Relaxed structures from a DFT study of the Al vacancy at the threading mixed (a+c) dislocation in AlN (P63mc)

They can include metastable forms and reference structures, such as a clean host or a free molecule. Learned potentials proposed many of the starting structures, and made any amorphous part.

The defect in the dipole's cell (Al335N336, charge -3), relaxed in r2SCAN:
671
Lattice="18.421 -18.8895 1.8583 18.7425 18.8895 -2.6399 0 0 9.9566" pbc="T T T"
N 16.704 11.727 -1.493
N 22.886 11.661 -1.548
Al 27.503 7.214 -1.385
N 19.818 11.715 -1.44
N 15.496 14.462 -1.431
Al 25.939 9.846 -1.258
N 21.561 14.39 -1.29
N 18.497 14.463 -1.265
Al 13.497 9.975 -1.196
Al 24.446 7.201 -1.07
Al 26.101 4.556 -1.027
Al 15.11 7.219 -1.019
Al 16.646 9.94 -0.964
Al 22.87 9.876 -1.001
Al 24.452 12.521 -1.018
Al 15.135 12.75 -0.979
N 20.404 17.122 -0.983
N 17.332 17.221 -0.962
Al 18.26 7.228 -0.895
Al 21.369 7.211 -0.913
Al 19.773 9.917 -0.905
Al 27.917 1.972 -0.758
Al 16.838 4.526 -0.805
Al 19.966 4.527 -0.772
Al 23.052 4.52 -0.838
Al 18.264 12.647 -0.831
Al 21.387 12.585 -0.834
Al 31.385 1.221 -0.664
Al 24.858 1.843 -0.673
Al 16.907 15.378 -0.651
Al 34.461 0.972 -0.613
Al 18.684 1.828 -0.579
Al 21.775 1.824 -0.602
Al 20.058 15.307 -0.591
Al 29.643 -0.604 -0.514
Al 23.589 -0.877 -0.388
Al 26.668 -0.817 -0.409
N 31.86 4.676 -0.274
Al 18.901 18.034 -0.281
Al 9.439 0.455 -0.074
Al 33.393 3.698 -0.072
Al 28.546 -3.514 0.028
N 7.096 4.411 -0.02
Al 6.548 0.778 0.052
Al 3.487 0.872 0.06
Al 13.177 -3.682 0.248
N 8.835 7.088 0.289
Al 5.427 3.538 0.386
N 29.056 4.558 0.391
N 10.404 9.9 0.425
Al 30.316 -6.118 0.457
N 10.379 4.263 0.474
N 27.46 7.222 0.49
N 8.716 -4.673 0.643
Al 8.62 3.435 0.597
N 11.968 7.109 0.633
N 25.904 9.87 0.626
Al 11.766 -6.38 0.726
Al 7.195 6.206 0.694
N 13.52 9.949 0.723
N 7.168 -7.282 0.801
N 24.431 7.2 0.817
N 32.745 -1.331 0.937
Al 30.628 3.664 0.87
N 26.094 4.529 0.854
Al 29.043 6.331 0.914
N 15.128 7.197 0.895
N 16.654 9.948 0.946
N 22.854 9.888 0.892
N 24.412 12.557 0.87
N 15.122 12.74 0.942
Al 10.258 -9.032 0.998
Al 10.27 -3.891 1.015
N 13.681 4.41 0.955
Al 10.368 6.127 1.029
N 18.27 7.22 1.01
N 21.371 7.206 0.984
N 19.775 9.918 0.996
N 31.242 1.837 1.083
N 27.979 1.867 1.134
N 16.858 4.501 1.103
N 19.981 4.512 1.129
N 23.06 4.506 1.055
Al 27.478 8.979 1.056
N 18.274 12.649 1.077
N 21.369 12.604 1.064
Al 8.739 -6.424 1.215
N 5.82 -4.576 1.168
N 24.878 1.815 1.227
Al 11.943 8.984 1.162
N 34.492 1.133 1.29
N 12.501 1.612 1.327
N 15.607 1.766 1.313
N 18.703 1.807 1.323
N 21.793 1.806 1.299
Al 26.006 6.318 1.324
Al 13.514 11.816 1.296
N 20.02 15.34 1.313
N 16.91 15.423 1.273
N 29.709 -0.722 1.375
Al 27.686 3.675 1.409
Al 13.56 6.268 1.402
Al 15.07 9.045 1.433
Al 24.41 8.976 1.378
N 7.796 -1.972 1.5
N 20.52 -0.901 1.532
N 23.602 -0.899 1.512
N 26.675 -0.853 1.49
Al 12.161 3.445 1.534
Al 22.937 6.306 1.548
Al 21.323 9.001 1.549
Al 22.897 11.656 1.538
N 4.732 -1.831 1.602
N 11.318 -1.332 1.637
N 14.349 -0.992 1.641
N 17.436 -0.912 1.572
Al 34.26 -0.717 1.645
Al 24.643 3.624 1.647
Al 16.714 6.329 1.586
Al 19.84 6.324 1.63
Al 18.207 9.039 1.567
Al 19.801 11.713 1.632
Al 16.656 11.787 1.556
Al 15.176 14.615 1.561
N 18.884 18.085 1.618
N 22.325 -14.386 1.712
N 19.208 -14.331 1.737
Al 7.377 -3.752 1.733
N 22.326 -3.614 1.729
Al 15.325 3.591 1.712
N 19.235 -3.607 1.758
N 25.444 -3.595 1.781
N 9.414 0.486 1.789
Al 18.457 3.624 1.773
Al 21.562 3.617 1.753
N 33.381 3.831 1.81
Al 18.406 14.432 1.789
Al 21.525 14.368 1.792
Al 18.824 -17.969 1.949
N 16.151 -14.263 1.907
N 20.933 -11.683 1.878
N 24.079 -11.74 1.926
N 22.545 -9.02 1.932
N 20.933 -6.313 1.877
N 24.054 -6.324 1.901
N 16.17 -3.628 1.874
N 28.615 -3.491 1.945
N 6.561 0.818 1.943
Al 23.385 0.918 1.938
Al 26.492 0.972 1.877
Al 29.659 1.141 1.873
N 17.836 -11.637 1.988
N 19.429 -8.986 1.968
N 25.689 -9.038 2.039
N 17.841 -6.3 1.972
Al 4.383 -3.641 1.976
Al 31.34 -1.44 2.018
Al 14.128 0.84 2.011
N 3.515 0.907 1.959
Al 17.2 0.906 1.992
Al 20.289 0.914 1.975
Al 32.947 2.035 2.016
N 16.345 -8.97 2.149
N 27.203 -6.276 2.051
N 13.152 -3.756 2.114
Al 20.362 17.088 2.092
Al 17.299 17.161 2.098
Al 20.726 -15.294 2.218
N 14.778 -6.336 2.201
Al 19.019 -1.794 2.211
Al 22.106 -1.796 2.181
Al 25.203 -1.77 2.184
Al 28.289 -1.676 2.173
Al 11.173 0.524 2.177
Al 17.653 -15.259 2.308
N 14.772 -11.599 2.277
Al 15.946 -1.818 2.289
Al 9.481 -1.481 2.333
Al 6.339 -1.018 2.278
Al 3.239 -0.916 2.33
N 5.454 3.573 2.293
Al 22.472 -12.617 2.425
N 30.405 -6.128 2.393
Al 20.809 -4.502 2.378
Al 23.923 -4.499 2.389
Al 12.897 -1.967 2.403
Al 19.371 -12.58 2.461
Al 20.982 -9.901 2.516
Al 24.105 -9.931 2.547
N 13.266 -8.972 2.471
Al 19.404 -7.196 2.532
Al 22.505 -7.21 2.489
Al 17.739 -4.499 2.462
Al 27.102 -4.428 2.509
N 8.634 3.435 2.487
Al 17.9 -9.877 2.633
Al 25.648 -7.198 2.574
N 11.716 -6.344 2.605
Al 8.188 1.595 2.647
N 7.22 6.219 2.602
Al 16.314 -12.54 2.665
N 11.727 -11.605 2.7
Al 27.249 -9.947 2.729
Al 16.345 -7.198 2.708
Al 14.718 -4.549 2.666
Al 5.105 1.744 2.653
Al 2.02 1.81 2.66
N 30.434 3.857 2.657
Al 28.809 -7.108 2.804
N 10.148 -3.667 2.784
N 28.94 6.4 2.793
Al 14.84 -9.857 2.902
N 10.207 -9.002 2.878
Al 31.98 4.683 2.876
N 27.417 8.99 2.942
Al 13.296 -7.213 3.029
Al 30.491 -4.26 2.982
Al 7.096 4.374 3.043
N 10.419 6.118 2.951
Al 13.292 -12.516 3.067
N 8.688 -6.368 3.093
Al 11.705 -4.559 3.118
N 32.08 -3.136 3.111
N 11.974 8.951 3.079
N 25.931 6.308 3.214
N 13.546 11.78 3.209
Al 11.788 -9.871 3.293
N 27.529 3.662 3.27
N 13.588 6.241 3.313
Al 8.805 7.084 3.349
N 15.095 9.021 3.343
N 24.368 8.967 3.268
N 12.145 3.449 3.427
N 22.889 6.284 3.444
N 21.308 8.99 3.447
N 22.886 11.661 3.429
Al 10.261 -7.258 3.467
N 34.273 -0.689 3.548
N 24.556 3.589 3.54
Al 29.071 4.659 3.489
N 16.713 6.305 3.491
N 19.816 6.302 3.531
N 18.216 9.022 3.471
Al 10.375 9.901 3.483
N 19.82 11.712 3.535
N 16.703 11.76 3.465
N 15.316 14.539 3.535
N 7.284 -3.668 3.599
N 15.304 3.565 3.619
Al 10.421 4.299 3.558
Al 27.484 7.242 3.594
N 31.318 -0.532 3.685
N 18.421 3.595 3.677
N 21.506 3.585 3.653
Al 11.952 7.133 3.694
Al 25.932 9.855 3.72
N 18.467 14.438 3.697
N 21.552 14.385 3.688
Al 8.832 -4.633 3.759
N 23.325 0.881 3.839
N 26.423 0.938 3.777
N 29.522 1.257 3.761
Al 13.499 9.962 3.791
N 18.855 -17.915 3.851
Al 7.215 -7.269 3.896
N 4.326 -3.597 3.869
N 14.102 0.804 3.906
N 17.164 0.871 3.891
N 20.24 0.88 3.875
N 33.003 2.07 3.913
Al 26.082 4.566 3.949
Al 24.438 7.205 3.907
Al 13.658 4.461 4.016
Al 15.112 7.22 3.961
Al 22.868 9.877 3.977
Al 16.645 9.951 4.008
Al 24.45 12.523 3.961
Al 15.128 12.704 3.979
N 20.399 17.112 3.994
N 17.331 17.186 3.999
N 20.752 -15.258 4.12
N 18.975 -1.827 4.11
N 22.059 -1.829 4.081
N 25.156 -1.804 4.085
N 28.248 -1.713 4.071
Al 32.712 -1.567 4.109
N 11.156 0.553 4.052
Al 23.046 4.521 4.14
Al 18.258 7.232 4.082
Al 21.367 7.211 4.065
Al 19.775 9.914 4.073
Al 21.389 12.581 4.145
N 17.676 -15.192 4.202
N 15.905 -1.855 4.185
N 9.427 -1.378 4.235
N 6.291 -0.964 4.18
N 3.2 -0.869 4.23
Al 27.916 2.008 4.181
Al 16.838 4.527 4.173
Al 19.964 4.528 4.206
Al 18.278 12.628 4.159
N 22.486 -12.592 4.327
Al 5.826 -4.6 4.264
N 20.774 -4.524 4.277
N 23.892 -4.524 4.293
N 12.88 -2.02 4.282
Al 34.485 1.024 4.34
Al 31.386 1.233 4.302
Al 24.859 1.843 4.305
Al 16.947 15.364 4.343
N 19.378 -12.547 4.357
N 20.976 -9.89 4.415
N 19.377 -7.2 4.427
N 22.488 -7.219 4.393
N 17.695 -4.524 4.355
N 27.057 -4.472 4.419
Al 12.502 1.682 4.397
Al 15.592 1.801 4.387
Al 18.685 1.828 4.399
Al 21.776 1.824 4.376
Al 20.05 15.298 4.385
N 17.882 -9.859 4.525
N 24.108 -9.93 4.455
N 25.638 -7.222 4.488
Al 29.594 -0.537 4.463
N 8.142 1.656 4.538
Al 17.354 -17.002 4.585
N 16.31 -12.491 4.551
N 27.262 -9.974 4.644
N 16.305 -7.201 4.596
N 14.657 -4.579 4.55
Al 7.74 -2.046 4.598
Al 17.424 -0.886 4.649
Al 20.508 -0.883 4.609
Al 23.594 -0.879 4.591
Al 26.671 -0.817 4.579
N 5.074 1.792 4.553
N 1.993 1.858 4.56
N 28.8 -7.181 4.717
Al 4.692 -1.866 4.679
Al 11.286 -1.213 4.731
Al 14.338 -0.947 4.716
N 31.931 4.729 4.744
Al 18.902 18.023 4.7
Al 19.244 -14.361 4.819
Al 22.342 -14.415 4.786
N 14.81 -9.833 4.786
N 30.267 -4.382 4.848
Al 19.23 -3.588 4.837
Al 22.319 -3.596 4.803
Al 25.44 -3.573 4.846
N 13.267 -12.44 4.945
N 13.241 -7.227 4.913
Al 9.439 0.455 4.904
Al 33.423 3.705 4.911
Al 16.207 -14.298 4.997
Al 20.948 -11.695 4.956
Al 24.074 -11.748 4.995
Al 19.444 -8.983 5.049
Al 22.544 -9.015 5.006
Al 20.932 -6.299 4.955
Al 24.046 -6.307 4.974
N 11.621 -4.632 4.987
Al 16.173 -3.601 4.959
Al 28.616 -3.503 5.027
Al 6.549 0.778 5.03
Al 3.491 0.873 5.038
N 7.096 4.41 4.958
Al 17.874 -11.651 5.075
Al 25.673 -9.031 5.106
Al 17.851 -6.286 5.055
Al 27.186 -6.259 5.124
N 11.74 -9.862 5.174
Al 16.377 -8.965 5.237
Al 13.178 -3.68 5.225
N 10.203 -7.276 5.347
Al 14.801 -6.316 5.294
N 28.983 4.655 5.341
N 8.833 7.084 5.266
Al 14.836 -11.604 5.364
Al 30.335 -6.161 5.442
Al 5.429 3.537 5.364
N 10.396 9.884 5.395
N 10.378 4.261 5.451
N 27.445 7.251 5.476
Al 13.312 -8.983 5.565
N 8.714 -4.669 5.622
Al 8.62 3.433 5.575
N 11.967 7.104 5.611
N 25.898 9.88 5.606
Al 11.766 -6.376 5.703
Al 30.574 3.875 5.697
Al 7.195 6.204 5.671
N 13.521 9.933 5.706
Al 11.784 -11.622 5.791
N 7.166 -7.275 5.778
N 26.071 4.55 5.832
N 24.421 7.208 5.795
N 24.41 12.561 5.849
N 13.68 4.408 5.933
Al 29.028 6.394 5.908
N 15.129 7.192 5.873
N 16.663 9.934 5.916
N 22.851 9.891 5.871
N 15.151 12.677 5.887
Al 10.253 -9.023 5.973
Al 10.269 -3.887 5.993
N 32.701 -1.554 5.964
N 23.053 4.509 6.034
Al 10.366 6.125 6.007
N 18.271 7.216 5.986
N 21.369 7.207 5.962
Al 27.472 9.002 6.04
N 19.777 9.916 5.975
N 21.369 12.603 6.042
N 5.816 -4.574 6.146
Al 32.318 -3.375 6.105
N 27.948 1.939 6.076
N 16.858 4.499 6.082
N 19.979 4.512 6.107
Al 11.94 8.978 6.143
N 18.277 12.64 6.065
Al 8.738 -6.42 6.193
N 34.507 1.065 6.244
N 31.414 1.376 6.205
N 24.873 1.822 6.204
N 16.918 15.402 6.227
N 29.572 -0.58 6.324
N 12.501 1.611 6.306
N 15.606 1.766 6.291
N 18.702 1.807 6.301
N 21.791 1.806 6.277
Al 25.993 6.334 6.304
Al 13.514 11.805 6.281
N 20.02 15.334 6.284
Al 27.66 3.729 6.392
Al 13.559 6.265 6.38
Al 15.074 9.039 6.411
Al 24.406 8.982 6.358
N 17.34 -16.958 6.483
N 7.795 -1.971 6.479
N 20.519 -0.901 6.51
N 23.599 -0.897 6.489
N 26.664 -0.842 6.471
Al 12.161 3.444 6.512
Al 22.933 6.308 6.528
Al 18.21 9.032 6.547
Al 21.323 9.001 6.529
Al 22.897 11.658 6.518
N 4.729 -1.833 6.58
N 11.318 -1.332 6.615
N 14.349 -0.992 6.619
N 17.436 -0.912 6.55
Al 34.295 -0.772 6.627
Al 24.634 3.629 6.627
Al 16.715 6.327 6.565
Al 19.839 6.322 6.609
Al 19.806 11.71 6.618
Al 16.665 11.759 6.557
N 18.871 18.072 6.594
N 22.328 -14.384 6.69
N 19.217 -14.324 6.715
Al 7.374 -3.751 6.712
N 19.236 -3.606 6.736
N 22.326 -3.613 6.705
N 25.442 -3.594 6.749
Al 15.325 3.591 6.69
Al 21.559 3.617 6.732
Al 15.244 14.481 6.712
Al 31.338 -0.546 6.767
N 9.414 0.486 6.767
Al 26.491 0.989 6.849
Al 18.456 3.623 6.751
N 33.404 3.778 6.784
Al 18.409 14.429 6.792
Al 21.525 14.368 6.771
Al 18.833 -17.961 6.926
N 16.165 -14.254 6.885
N 20.936 -11.68 6.856
N 24.079 -11.74 6.904
N 19.432 -8.984 6.946
N 22.546 -9.019 6.91
N 20.934 -6.312 6.855
N 24.054 -6.324 6.88
N 16.171 -3.626 6.852
N 28.604 -3.491 6.913
N 6.561 0.818 6.921
N 3.515 0.904 6.937
Al 23.383 0.919 6.915
Al 29.572 1.31 6.881
N 17.842 -11.633 6.967
N 25.687 -9.04 7.016
N 17.843 -6.297 6.95
N 27.202 -6.282 7.034
Al 4.378 -3.641 6.954
Al 14.128 0.84 6.989
Al 17.2 0.906 6.97
Al 20.288 0.914 6.953
Al 33.027 1.995 7.027
N 16.35 -8.964 7.127
N 13.153 -3.755 7.092
Al 17.277 17.145 7.094
Al 20.356 17.084 7.071
Al 20.731 -15.292 7.196
N 14.785 -11.58 7.25
N 14.78 -6.333 7.179
Al 19.018 -1.794 7.189
Al 22.104 -1.796 7.158
Al 25.199 -1.766 7.159
Al 28.297 -1.659 7.155
Al 11.173 0.524 7.155
Al 17.667 -15.245 7.289
N 30.39 -6.215 7.335
Al 15.946 -1.817 7.267
Al 9.48 -1.48 7.311
Al 6.337 -1.018 7.256
Al 3.236 -0.92 7.308
N 5.453 3.572 7.272
Al 19.375 -12.576 7.441
Al 22.473 -12.616 7.404
N 13.271 -8.965 7.45
Al 17.739 -4.498 7.44
Al 20.809 -4.501 7.355
Al 23.921 -4.497 7.365
Al 12.897 -1.966 7.381
Al 20.984 -9.899 7.495
Al 24.104 -9.931 7.526
Al 19.405 -7.194 7.51
Al 22.505 -7.21 7.469
Al 27.085 -4.426 7.489
N 8.634 3.434 7.465
N 30.434 3.706 7.471
Al 16.319 -12.532 7.641
Al 17.902 -9.874 7.612
Al 25.645 -7.201 7.558
N 11.717 -6.342 7.583
Al 14.719 -4.547 7.644
Al 8.187 1.595 7.625
Al 5.105 1.742 7.632
Al 2.02 1.806 7.639
N 7.218 6.216 7.58
N 11.731 -11.59 7.675
Al 27.246 -9.955 7.707
Al 16.348 -7.194 7.686
Al 28.801 -7.137 7.801
N 10.148 -3.665 7.762
Al 31.964 4.599 7.822
N 28.971 6.34 7.79
N 8.836 8.904 7.764
Al 14.847 -9.844 7.882
N 10.206 -8.994 7.855
Al 30.354 -4.356 7.931
N 32.117 -3.504 7.932
N 10.419 6.116 7.93
N 27.426 8.972 7.924
Al 13.298 -7.208 8.008
Al 7.095 4.372 8.021
Al 13.313 -12.46 8.059
N 8.688 -6.364 8.072
Al 11.706 -4.557 8.096
N 11.972 8.946 8.06
N 25.937 6.301 8.191
N 24.37 8.964 8.247
N 13.533 11.797 8.196
Al 11.789 -9.857 8.268
N 27.554 3.647 8.26
N 13.588 6.238 8.291
Al 8.803 7.08 8.328
N 15.093 9.018 8.322
Al 10.261 -7.252 8.445
N 12.145 3.447 8.406
N 22.892 6.284 8.423
N 21.308 8.991 8.426
N 34.238 -0.749 8.489
N 24.564 3.591 8.52
Al 10.421 4.298 8.537
Al 29.148 4.567 8.488
N 16.713 6.304 8.47
N 19.818 6.299 8.51
N 18.218 9.013 8.451
Al 10.37 9.89 8.466
N 7.284 -3.667 8.578
N 31.326 -0.573 8.611
N 15.304 3.564 8.597
N 21.509 3.585 8.632
Al 8.832 -4.63 8.737
N 29.504 1.213 8.748
N 18.422 3.594 8.655
Al 11.953 7.132 8.672
N 18.859 -17.928 8.827
N 4.325 -3.596 8.846
N 23.322 0.883 8.816
N 26.416 0.94 8.752
Al 7.213 -7.262 8.876
N 14.102 0.803 8.885
N 17.163 0.871 8.869
N 20.239 0.88 8.854
N 33.021 2.039 8.893
N 11.156 0.552 9.031
Al 13.658 4.46 8.995
N 20.752 -15.262 9.098
N 18.972 -1.828 9.089
N 22.054 -1.828 9.06
N 25.146 -1.802 9.062
N 28.237 -1.713 9.054
Al 32.646 -1.69 9.132
N 17.678 -15.211 9.183
Al 5.825 -4.597 9.243
N 15.904 -1.857 9.164
N 9.426 -1.377 9.213
N 6.289 -0.964 9.159
N 3.195 -0.871 9.207
N 19.375 -12.553 9.337
N 22.484 -12.594 9.306
N 17.691 -4.527 9.333
N 20.766 -4.525 9.255
N 23.87 -4.525 9.27
N 12.878 -2.021 9.26
N 20.974 -9.892 9.394
N 24.106 -9.932 9.433
N 19.374 -7.203 9.406
N 22.484 -7.221 9.372
N 26.983 -4.471 9.391
Al 12.502 1.681 9.376
Al 15.592 1.8 9.366
N 16.305 -12.505 9.528
N 17.879 -9.865 9.504
N 25.63 -7.227 9.468
N 14.655 -4.582 9.529
N 8.141 1.657 9.516
N 5.072 1.791 9.531
N 1.987 1.854 9.537
Al 17.359 -17.027 9.566
N 16.301 -7.208 9.575
Al 7.738 -2.045 9.577
Al 17.422 -0.887 9.628
Al 20.505 -0.882 9.588
N 28.782 -7.216 9.709
N 30.005 -4.492 9.676
Al 4.689 -1.865 9.657
Al 11.285 -1.214 9.709
Al 14.336 -0.948 9.695
Al 19.243 -14.368 9.799
Al 22.341 -14.417 9.764
N 14.805 -9.852 9.768
Al 19.225 -3.589 9.816
Al 22.308 -3.596 9.782
Al 25.407 -3.57 9.828
N 13.261 -12.488 9.931
Al 20.946 -11.697 9.935
N 13.24 -7.235 9.892
Al 20.929 -6.301 9.933
Al 16.171 -3.602 9.938
Al 16.21 -14.312 9.98
Al 24.073 -11.75 9.973
Al 19.441 -8.986 10.028
Al 22.543 -9.016 9.985
Al 17.848 -6.29 10.034
Al 24.043 -6.307 9.951
N 11.622 -4.636 9.965
Al 17.869 -11.658 10.054
Al 25.673 -9.032 10.083
Al 27.186 -6.254 10.092
N 11.742 -9.881 10.151
Al 16.372 -8.974 10.218
N 10.204 -7.284 10.326
Al 14.799 -6.32 10.274
Al 14.828 -11.629 10.352
Al 13.311 -8.991 10.545
Al 11.795 -11.641 10.783
N 17.323 -16.984 11.46
